Relaxed surfaces of TlPrS2 (R-3m)

Miller indices refer to the conventional cell with roughly a = 4.2 Å, c = 22.6 Å. A slab's termination, or an adsorbate's site, needn't be the most stable one. Unless it was free, the lattice is the bulk crystal's, which may come from another functional.

A (0001) slab (4 Pr, 8 S and 4 Tl atoms), relaxed in r2SCAN+rVV10:
16
Lattice="4.183 0 0 0 7.2452 0 0 0 30.4031" pbc="T T F"
Tl 0 0.157 8.144
S 2.092 6.137 9.883
S 0 2.347 10.006
Pr 0 4.819 11.4
Pr 2.092 1.224 11.572
S 2.092 3.7 12.993
S 0 7.176 13.081
Tl 2.092 6.002 15.146
Tl 0 2.451 15.257
S 2.092 1.277 17.322
S 0 4.753 17.41
Pr 0 7.229 18.831
Pr 2.092 3.633 19.003
S 2.092 6.106 20.397
S 0 2.316 20.52
Tl 2.092 1.05 22.259

A (0001) slab (6 Pr, 12 S and 6 Tl atoms), relaxed in r2SCAN+rVV10 with the first 10 atoms held:
24
Lattice="4.183 0 0 0 7.2452 0 0 0 37.8247" pbc="T T F"
Tl 0 2.415 15.202
Tl 2.092 6.038 15.202
S 2.092 1.208 17.359
S 0 4.83 17.359
Pr 0 0 18.912
Pr 2.092 3.623 18.912
S 0 2.415 20.465
S 2.092 6.038 20.465
Tl 2.092 1.208 22.623
Tl 0 4.83 22.623
Tl 0 0.147 8.149
S 2.092 6.122 9.892
S 0 2.355 9.997
Pr 0 4.816 11.421
Pr 2.092 1.222 11.558
S 2.092 3.685 13.017
S 0 7.188 13.067
S 0 0.057 24.758
S 2.092 3.56 24.807
Pr 2.092 6.023 26.267
Pr 0 2.429 26.403
S 0 4.89 27.828
S 2.092 1.123 27.932
Tl 0 7.099 29.676
